Relaxed structures from a DFT study of gaseous Ir(CO)(N2); name: carbonyl(dinitrogen)iridium

They can include metastable forms and fragments. An ion may have rearranged or come apart. Learned potentials proposed many of the starting structures.

The neutral form of Ir(CO)(N2) (1 C, 1 Ir, 2 N and 1 O atoms, doublet), relaxed in ωB97X-D3(BJ):
5
pbc="F F F"
Ir -0.032 -0.046 -0.01
C -1.077 -1.523 -0.41
O -1.719 -2.433 -0.657
N 1.106 1.564 0.422
N 1.723 2.438 0.655

The cation of Ir(CO)(N2) (1 C, 1 Ir, 2 N and 1 O atoms, charge +1, triplet), relaxed in ωB97X-D3(BJ):
5
pbc="F F F"
Ir -0.032 -0.046 -0.009
C -1.116 -1.585 -0.407
O -1.747 -2.483 -0.641
N 1.141 1.62 0.417
N 1.755 2.493 0.64

The anion of Ir(CO)(N2) (1 C, 1 Ir, 2 N and 1 O atoms, charge -1, singlet), relaxed in ωB97X-D3(BJ):
5
pbc="F F F"
Ir 0.525 -0.369 -0.112
C -0.876 -1.481 -0.384
O -1.91 -2.018 -0.506
N 1.065 1.398 0.357
N 1.197 2.469 0.645
